Relaxed structures from a DFT study of Sb on Mo's site at the 1/2⟨111⟩ 71° mixed dislocation in Mo (Im-3m)

They can include metastable forms and reference structures, such as a clean host or a free molecule. Learned potentials proposed many of the starting structures, and made any amorphous part.

The defect in the dipole's cell (Mo608Sb), relaxed in PBEsol with the first 414 atoms held:
609
Lattice="37.2058 0 -0.4518 1.2365 31.0146 0.4354 0 0 8.1315" pbc="T T T"
Mo 25.064 1.937 -0.149
Mo 32.927 1.933 -0.083
Mo 28.993 4.07 -0.117
Mo 36.82 4.25 -0.085
Mo 21.181 4.267 -0.144
Mo 25.13 6.333 -0.12
Mo 32.86 6.316 -0.112
Mo 17.371 6.608 -0.111
Mo 28.992 8.49 -0.117
Mo 36.648 8.634 -0.127
Mo 21.357 8.67 -0.1
Mo 32.789 10.741 -0.128
Mo 25.204 10.775 -0.101
Mo 21.506 13.174 -0.055
Mo 13.905 9.036 0.001
Mo 17.725 11.089 -0.047
Mo 14.124 13.567 0.037
Mo 17.855 15.637 0.018
Mo 10.41 11.468 0.111
Mo 10.399 15.875 0.106
Mo 6.924 9.01 0.228
Mo 6.688 13.537 0.182
Mo 22.271 30.952 0.219
Mo 3.434 6.584 0.337
Mo 3.089 11.046 0.273
Mo 3.693 2.279 0.429
Mo 7.634 4.643 0.438
Mo 38.205 30.953 0.424
Mo 7.77 0.3 0.521
Mo 15.705 0.194 0.643
Mo 11.747 2.535 0.604
Mo 19.779 2.158 0.719
Mo 15.888 4.507 0.737
Mo 11.963 6.821 0.708
Mo 27.685 1.873 0.775
Mo 35.569 2.031 0.842
Mo 31.592 4.093 0.797
Mo 23.794 4.17 0.767
Mo 27.705 6.286 0.785
Mo 35.445 6.386 0.794
Mo 19.969 6.503 0.786
Mo 31.546 8.502 0.784
Mo 23.896 8.584 0.795
Mo 16.336 8.886 0.841
Mo 27.727 10.72 0.792
Mo 35.31 10.815 0.764
Mo 20.198 10.967 0.831
Mo 23.987 13.062 0.827
Mo 16.582 13.432 0.902
Mo 20.321 15.509 0.894
Mo 5.072 28.987 0.946
Mo 9.275 9.206 1.041
Mo 12.848 11.391 0.952
Mo 9.16 13.642 1.036
Mo 12.898 15.846 0.98
Mo 16.654 17.957 0.961
Mo 9.136 18.08 1.014
Mo 20.443 20.052 0.958
Mo 5.331 20.204 1.024
Mo 12.914 20.298 0.997
Mo 16.745 22.435 0.993
Mo 9.094 22.517 1.004
Mo 20.672 24.516 1.003
Mo 5.196 24.632 0.994
Mo 12.935 24.733 1.003
Mo 16.847 26.849 1.021
Mo 9.049 26.926 0.991
Mo 12.955 29.146 1.013
Mo 5.542 11.198 1.137
Mo 5.418 15.718 1.07
Mo 20.862 28.861 1.069
Mo 24.936 30.825 1.146
Mo 6.079 6.699 1.244
Mo 1.978 8.735 1.219
Mo 1.771 13.242 1.159
Mo 2.253 4.361 1.279
Mo 2.436 0.066 1.365
Mo 6.379 2.417 1.367
Mo 10.411 0.344 1.469
Mo 10.405 4.759 1.465
Mo 18.37 0.067 1.57
Mo 22.428 2.039 1.639
Mo 14.434 2.425 1.569
Mo 30.302 1.872 1.702
Mo 26.396 4.1 1.68
Mo 34.199 4.157 1.712
Mo 18.549 4.379 1.656
Mo 30.28 6.28 1.691
Mo 22.553 6.41 1.687
Mo 14.726 6.717 1.691
Mo 26.442 8.519 1.693
Mo 34.1 8.553 1.686
Mo 18.83 8.77 1.719
Mo 30.258 10.707 1.687
Mo 22.694 10.862 1.719
Mo 15.277 11.234 1.798
Mo 19.039 13.299 1.776
Mo 19.135 17.845 1.843
Mo 11.562 9.219 1.891
Mo 11.65 13.653 1.893
Mo 7.902 15.827 1.942
Mo 15.384 15.757 1.855
Mo 11.649 18.09 1.903
Mo 15.437 20.244 1.889
Mo 7.852 20.278 1.916
Mo 19.283 22.349 1.888
Mo 11.648 22.529 1.905
Mo 7.78 24.703 1.9
Mo 15.511 24.686 1.909
Mo 19.46 26.752 1.932
Mo 11.648 26.949 1.905
Mo 7.714 29.086 1.871
Mo 15.577 29.082 1.937
Mo 7.973 11.368 1.982
Mo 4.231 13.387 2.03
Mo 0.83 6.478 2.149
Mo 4.482 8.855 2.097
Mo 0.609 10.919 2.105
Mo 1.02 2.149 2.216
Mo 4.919 4.491 2.198
Mo 8.834 6.815 2.218
Mo 5.109 0.192 2.293
Mo 9.07 2.532 2.331
Mo 13.05 0.301 2.416
Mo 17.114 2.289 2.507
Mo 13.177 4.653 2.495
Mo 25.064 1.937 2.562
Mo 32.927 1.933 2.628
Mo 28.993 4.07 2.593
Mo 36.82 4.25 2.625
Mo 21.181 4.267 2.567
Mo 25.13 6.333 2.59
Mo 32.86 6.316 2.599
Mo 17.371 6.608 2.6
Mo 28.992 8.49 2.594
Mo 36.648 8.634 2.584
Mo 21.357 8.67 2.61
Mo 32.789 10.741 2.583
Mo 25.204 10.775 2.61
Mo 13.905 9.036 2.712
Mo 17.725 11.089 2.663
Mo 21.506 13.174 2.656
Mo 14.124 13.567 2.748
Mo 17.855 15.637 2.729
Mo 10.41 11.467 2.822
Mo 10.399 15.875 2.816
Mo 6.629 18.014 2.839
Mo 14.158 18.044 2.789
Mo 17.947 20.157 2.78
Mo 10.383 20.311 2.812
Mo 6.541 22.465 2.813
Mo 14.199 22.5 2.805
Mo 18.088 24.609 2.811
Mo 10.36 24.739 2.807
Mo 6.441 26.862 2.786
Mo 14.244 26.919 2.819
Mo 10.339 29.147 2.796
Mo 6.924 9.01 2.939
Mo 6.688 13.537 2.893
Mo 18.212 28.98 2.86
Mo 22.271 30.952 2.93
Mo 3.434 6.584 3.047
Mo 3.089 11.046 2.983
Mo 3.693 2.279 3.139
Mo 7.634 4.643 3.148
Mo 38.205 30.953 3.135
Mo 7.77 0.3 3.232
Mo 11.747 2.535 3.315
Mo 15.705 0.194 3.353
Mo 19.779 2.158 3.43
Mo 15.888 4.507 3.448
Mo 11.963 6.821 3.419
Mo 27.685 1.873 3.485
Mo 31.592 4.093 3.508
Mo 23.794 4.17 3.477
Mo 27.705 6.286 3.495
Mo 35.445 6.386 3.505
Mo 19.969 6.503 3.497
Mo 31.546 8.502 3.495
Mo 23.896 8.584 3.505
Mo 27.727 10.72 3.502
Mo 35.31 10.815 3.475
Mo 20.198 10.967 3.542
Mo 23.987 13.062 3.537
Mo 35.569 2.031 3.553
Mo 16.336 8.886 3.552
Mo 16.582 13.432 3.612
Mo 20.321 15.509 3.605
Mo 12.848 11.391 3.662
Mo 9.16 13.642 3.746
Mo 12.898 15.846 3.691
Mo 16.654 17.957 3.672
Mo 9.136 18.08 3.725
Mo 20.443 20.052 3.668
Mo 5.331 20.204 3.735
Mo 12.914 20.298 3.707
Mo 16.745 22.435 3.704
Mo 9.094 22.517 3.714
Mo 20.672 24.516 3.713
Mo 5.196 24.632 3.704
Mo 12.935 24.733 3.714
Mo 16.847 26.849 3.732
Mo 9.049 26.926 3.701
Mo 5.072 28.987 3.657
Mo 12.955 29.146 3.724
Mo 9.274 9.205 3.752
Mo 5.542 11.198 3.848
Mo 5.418 15.718 3.78
Mo 20.862 28.861 3.78
Mo 1.978 8.735 3.929
Mo 1.771 13.242 3.869
Mo 24.936 30.825 3.857
Mo 2.253 4.361 3.99
Mo 6.079 6.699 3.954
Mo 2.436 0.066 4.075
Mo 6.379 2.417 4.078
Mo 10.411 0.344 4.179
Mo 10.405 4.759 4.176
Mo 18.37 0.067 4.28
Mo 22.428 2.039 4.349
Mo 14.434 2.425 4.279
Mo 30.302 1.872 4.413
Mo 26.396 4.1 4.39
Mo 34.199 4.157 4.423
Mo 18.549 4.379 4.367
Mo 30.28 6.28 4.402
Mo 22.553 6.41 4.398
Mo 14.726 6.717 4.402
Mo 26.442 8.519 4.404
Mo 34.1 8.553 4.396
Mo 18.83 8.77 4.429
Mo 30.258 10.707 4.397
Mo 22.694 10.862 4.429
Mo 15.277 11.234 4.509
Mo 19.039 13.299 4.487
Mo 11.562 9.219 4.602
Mo 11.65 13.653 4.603
Mo 15.384 15.757 4.565
Mo 19.135 17.845 4.553
Mo 11.649 18.09 4.613
Mo 15.437 20.244 4.6
Mo 7.852 20.278 4.627
Mo 19.283 22.349 4.599
Mo 11.648 22.529 4.616
Mo 7.78 24.703 4.61
Mo 15.511 24.686 4.619
Mo 19.46 26.752 4.642
Mo 11.648 26.949 4.616
Mo 7.714 29.086 4.581
Mo 15.577 29.082 4.647
Mo 7.973 11.368 4.693
Mo 4.231 13.387 4.741
Mo 7.902 15.827 4.653
Mo 4.482 8.855 4.808
Mo 0.609 10.919 4.816
Mo 1.02 2.149 4.926
Mo 4.919 4.491 4.909
Mo 0.83 6.478 4.86
Mo 8.834 6.815 4.928
Mo 5.109 0.192 5.004
Mo 9.07 2.532 5.041
Mo 13.05 0.301 5.126
Mo 17.114 2.289 5.218
Mo 13.177 4.653 5.205
Mo 25.064 1.937 5.272
Mo 32.927 1.933 5.338
Mo 28.993 4.07 5.304
Mo 36.82 4.25 5.336
Mo 21.181 4.267 5.277
Mo 25.13 6.333 5.301
Mo 32.86 6.316 5.309
Mo 17.371 6.608 5.31
Mo 28.992 8.49 5.304
Mo 36.648 8.634 5.294
Mo 21.357 8.67 5.321
Mo 32.788 10.741 5.293
Mo 25.204 10.775 5.32
Mo 13.905 9.036 5.422
Mo 17.725 11.089 5.374
Mo 21.506 13.174 5.366
Mo 17.855 15.637 5.439
Mo 10.41 11.467 5.532
Mo 14.124 13.567 5.459
Mo 10.399 15.875 5.527
Mo 14.158 18.044 5.5
Mo 17.947 20.157 5.49
Mo 10.383 20.311 5.522
Mo 6.541 22.465 5.524
Mo 14.199 22.5 5.516
Mo 18.088 24.609 5.522
Mo 10.36 24.739 5.518
Mo 6.441 26.862 5.497
Mo 14.244 26.919 5.529
Mo 10.339 29.147 5.507
Mo 6.924 9.01 5.649
Mo 6.688 13.537 5.603
Mo 6.629 18.014 5.55
Mo 18.212 28.98 5.57
Mo 22.271 30.952 5.64
Mo 3.089 11.046 5.694
Mo 3.693 2.279 5.85
Mo 3.434 6.584 5.758
Mo 38.205 30.953 5.845
Mo 7.77 0.3 5.942
Mo 7.634 4.642 5.859
Mo 11.747 2.535 6.025
Mo 15.705 0.194 6.064
Mo 19.779 2.158 6.14
Mo 11.963 6.821 6.129
Mo 27.685 1.873 6.196
Mo 31.592 4.093 6.218
Mo 23.794 4.17 6.188
Mo 15.888 4.507 6.158
Mo 27.705 6.286 6.206
Mo 35.445 6.386 6.215
Mo 19.969 6.503 6.207
Mo 31.546 8.502 6.205
Mo 23.896 8.584 6.216
Mo 27.727 10.72 6.213
Mo 35.31 10.815 6.185
Mo 23.987 13.062 6.248
Mo 35.569 2.031 6.263
Mo 16.336 8.886 6.262
Mo 20.198 10.967 6.252
Mo 16.582 13.432 6.323
Mo 20.321 15.509 6.315
Mo 12.848 11.39 6.373
Mo 12.898 15.846 6.401
Mo 16.654 17.957 6.382
Mo 9.136 18.08 6.435
Mo 20.443 20.052 6.379
Mo 5.331 20.204 6.445
Mo 12.914 20.298 6.418
Mo 16.745 22.435 6.415
Mo 9.094 22.517 6.425
Mo 20.672 24.516 6.424
Mo 5.196 24.632 6.415
Mo 12.935 24.733 6.424
Mo 16.847 26.849 6.442
Mo 9.049 26.926 6.412
Mo 5.072 28.987 6.367
Mo 12.955 29.146 6.434
Mo 9.274 9.206 6.463
Mo 9.16 13.642 6.457
Mo 5.418 15.718 6.491
Mo 20.862 28.861 6.49
Mo 1.978 8.735 6.64
Mo 5.542 11.198 6.558
Mo 1.771 13.242 6.58
Mo 24.936 30.826 6.567
Mo 2.253 4.361 6.7
Mo 6.079 6.699 6.665
Mo 2.436 0.066 6.786
Mo 6.379 2.417 6.789
Mo 10.411 0.344 6.89
Mo 10.405 4.758 6.887
Mo 18.37 0.067 6.991
Mo 14.434 2.425 6.99
Mo 30.302 1.872 7.124
Mo 22.428 2.039 7.06
Mo 26.396 4.1 7.101
Mo 34.199 4.157 7.134
Mo 18.549 4.379 7.078
Mo 30.28 6.28 7.113
Mo 22.553 6.41 7.109
Mo 14.726 6.717 7.113
Mo 26.442 8.519 7.115
Mo 34.1 8.553 7.107
Mo 18.83 8.77 7.14
Mo 30.258 10.707 7.108
Mo 22.694 10.862 7.14
Mo 15.277 11.234 7.22
Mo 19.039 13.299 7.198
Mo 11.562 9.219 7.313
Mo 11.65 13.653 7.314
Mo 15.384 15.757 7.276
Mo 19.135 17.845 7.264
Mo 11.649 18.09 7.324
Mo 15.437 20.244 7.311
Mo 7.852 20.278 7.338
Mo 19.283 22.349 7.31
Mo 11.648 22.529 7.327
Mo 7.78 24.703 7.321
Mo 15.511 24.686 7.33
Mo 11.648 26.949 7.327
Mo 7.714 29.086 7.292
Mo 7.973 11.368 7.404
Mo 7.902 15.827 7.364
Mo 19.46 26.752 7.353
Mo 15.577 29.082 7.358
Mo 4.482 8.855 7.519
Mo 0.609 10.919 7.527
Mo 4.231 13.387 7.452
Mo 1.02 2.149 7.637
Mo 4.919 4.491 7.62
Mo 0.83 6.478 7.571
Mo 8.834 6.815 7.639
Mo 5.109 0.192 7.715
Mo 13.05 0.301 7.837
Mo 9.07 2.532 7.752
Mo 17.114 2.289 7.929
Mo 13.177 4.653 7.916
Mo 14.158 18.044 8.211
Mo 17.947 20.157 8.201
Mo 10.383 20.311 8.233
Mo 6.541 22.465 8.235
Mo 14.199 22.5 8.227
Mo 18.088 24.609 8.233
Mo 10.36 24.739 8.229
Mo 6.441 26.862 8.208
Mo 14.244 26.919 8.24
Mo 10.339 29.147 8.218
Mo 6.629 18.014 8.261
Mo 18.212 28.98 8.281
Mo 36.504 13.106 -0.168
Mo 32.74 15.189 -0.15
Mo 28.991 12.928 -0.114
Mo 25.257 15.261 -0.067
Mo 21.602 17.719 0.011
Mo 25.359 19.785 -0.012
Mo 21.806 22.248 0.07
Mo 25.906 24.304 0.09
Mo 22.09 26.641 0.132
Mo 2.951 15.579 0.202
Mo 26.201 28.598 0.216
Mo 30.209 26.282 0.313
Mo 30.23 30.679 0.317
Mo 34.263 28.602 0.418
Mo 34.562 24.32 0.544
Mo 35.222 15.299 0.722
Mo 35.118 19.8 0.669
Mo 31.505 12.937 0.775
Mo 27.743 15.174 0.81
Mo 31.481 17.365 0.757
Mo 27.783 19.625 0.826
Sb 31.384 21.922 0.787
Mo 24.059 17.585 0.886
Mo 24.305 22.133 0.946
Mo 1.464 22.282 1.028
Mo 24.748 26.515 1.048
Mo 1.182 26.656 0.963
Mo 1.668 17.772 1.087
Mo 28.611 24.22 1.074
Mo 28.886 28.49 1.178
Mo 33.005 26.376 1.341
Mo 32.872 30.72 1.265
Mo 36.949 28.738 1.359
Mo 37.563 19.964 1.526
Mo 37.211 24.433 1.459
Mo 37.694 15.432 1.593
Mo 33.958 17.47 1.62
Mo 33.833 21.962 1.638
Mo 26.481 12.973 1.709
Mo 34.012 13.003 1.661
Mo 30.24 15.141 1.684
Mo 26.52 17.453 1.75
Mo 30.223 19.528 1.681
Mo 22.786 15.381 1.77
Mo 22.916 19.929 1.834
Mo 26.743 21.987 1.787
Mo 3.999 22.384 1.917
Mo 23.268 24.41 1.897
Mo 3.822 26.769 1.874
Mo 4.14 17.906 1.961
Mo 27.449 26.377 2.002
Mo 23.524 28.732 1.99
Mo 27.589 30.721 2.081
Mo 31.569 28.49 2.161
Mo 35.533 30.826 2.205
Mo 31.811 24.226 2.279
Mo 35.718 26.523 2.301
Mo 36.206 22.15 2.432
Mo 36.503 13.109 2.542
Mo 36.415 17.622 2.478
Mo 32.671 19.641 2.532
Mo 28.991 12.927 2.596
Mo 32.739 15.189 2.561
Mo 25.257 15.262 2.643
Mo 28.995 17.365 2.606
Mo 29.103 21.813 2.59
Mo 21.602 17.719 2.722
Mo 25.365 19.787 2.699
Mo 2.416 28.869 2.735
Mo 21.81 22.249 2.779
Mo 25.904 24.305 2.805
Mo 2.608 24.541 2.805
Mo 22.091 26.641 2.842
Mo 2.952 15.578 2.913
Mo 2.833 20.096 2.851
Mo 26.204 28.597 2.928
Mo 30.224 26.267 3.017
Mo 30.228 30.679 3.027
Mo 34.264 28.603 3.127
Mo 34.557 24.314 3.258
Mo 35.223 15.296 3.435
Mo 35.117 19.8 3.387
Mo 31.505 12.939 3.486
Mo 27.741 15.168 3.521
Mo 31.481 17.364 3.472
Mo 27.795 19.635 3.54
Mo 31.398 21.806 3.522
Mo 24.06 17.585 3.595
Mo 24.303 22.131 3.653
Mo 1.475 22.281 3.745
Mo 1.184 26.656 3.674
Mo 1.668 17.772 3.8
Mo 28.667 24.202 3.777
Mo 24.747 26.516 3.758
Mo 28.889 28.493 3.89
Mo 33.004 26.387 4.048
Mo 32.871 30.721 3.974
Mo 36.951 28.738 4.068
Mo 37.56 19.966 4.238
Mo 37.207 24.435 4.171
Mo 37.695 15.433 4.302
Mo 33.951 17.483 4.322
Mo 33.747 21.989 4.314
Mo 26.483 12.976 4.42
Mo 34.011 13 4.37
Mo 30.239 15.144 4.391
Mo 30.232 19.544 4.39
Mo 22.786 15.382 4.48
Mo 26.521 17.449 4.456
Mo 22.912 19.927 4.543
Mo 26.751 21.986 4.483
Mo 3.993 22.384 4.628
Mo 23.267 24.413 4.607
Mo 3.821 26.769 4.584
Mo 4.14 17.906 4.672
Mo 27.462 26.369 4.708
Mo 23.525 28.732 4.701
Mo 27.589 30.721 4.791
Mo 31.568 28.494 4.872
Mo 35.532 30.825 4.917
Mo 31.787 24.237 4.951
Mo 35.719 26.525 5.011
Mo 36.161 22.157 5.139
Mo 36.41 17.622 5.192
Mo 32.674 19.636 5.241
Mo 28.991 12.926 5.309
Mo 36.503 13.109 5.253
Mo 32.741 15.191 5.275
Mo 28.995 17.372 5.322
Mo 29.079 21.787 5.303
Mo 25.255 15.26 5.354
Mo 21.603 17.719 5.432
Mo 25.363 19.784 5.405
Mo 2.415 28.869 5.446
Mo 21.809 22.248 5.49
Mo 25.91 24.304 5.51
Mo 2.606 24.543 5.518
Mo 2.952 15.579 5.624
Mo 2.834 20.096 5.564
Mo 22.09 26.64 5.552
Mo 26.204 28.596 5.637
Mo 30.217 26.277 5.727
Mo 30.23 30.678 5.738
Mo 34.269 28.611 5.837
Mo 34.557 24.323 5.967
Mo 35.224 15.292 6.141
Mo 35.108 19.809 6.089
Mo 31.504 12.939 6.196
Mo 27.743 15.173 6.228
Mo 31.479 17.367 6.176
Mo 27.786 19.62 6.249
Mo 31.368 21.828 6.166
Mo 24.059 17.585 6.304
Mo 24.291 22.133 6.358
Mo 1.182 26.657 6.385
Mo 1.667 17.771 6.508
Mo 1.462 22.282 6.453
Mo 28.669 24.189 6.49
Mo 24.748 26.513 6.469
Mo 28.885 28.491 6.599
Mo 32.873 30.722 6.686
Mo 33.011 26.395 6.756
Mo 36.949 28.738 6.78
Mo 37.557 19.968 6.946
Mo 37.205 24.433 6.88
Mo 37.692 15.434 7.014
Mo 33.953 17.476 7.039
Mo 33.716 21.999 7.005
Mo 26.482 12.975 7.131
Mo 34.012 13.001 7.083
Mo 30.241 15.143 7.104
Mo 30.236 19.547 7.095
Mo 22.785 15.38 7.191
Mo 26.515 17.449 7.169
Mo 26.695 21.975 7.184
Mo 22.912 19.927 7.254
Mo 3.996 22.385 7.339
Mo 23.264 24.413 7.319
Mo 3.821 26.769 7.296
Mo 4.14 17.906 7.383
Mo 27.454 26.374 7.412
Mo 23.525 28.732 7.411
Mo 27.589 30.72 7.502
Mo 31.75 24.291 7.598
Mo 31.567 28.491 7.583
Mo 35.534 30.829 7.628
Mo 35.719 26.524 7.723
Mo 36.167 22.159 7.839
Mo 36.414 17.623 7.898
Mo 32.682 19.626 7.945
Mo 28.988 17.361 8.026
Mo 28.999 21.775 7.987
Mo 2.606 24.54 8.226
Mo 2.415 28.869 8.157
Mo 2.83 20.098 8.272
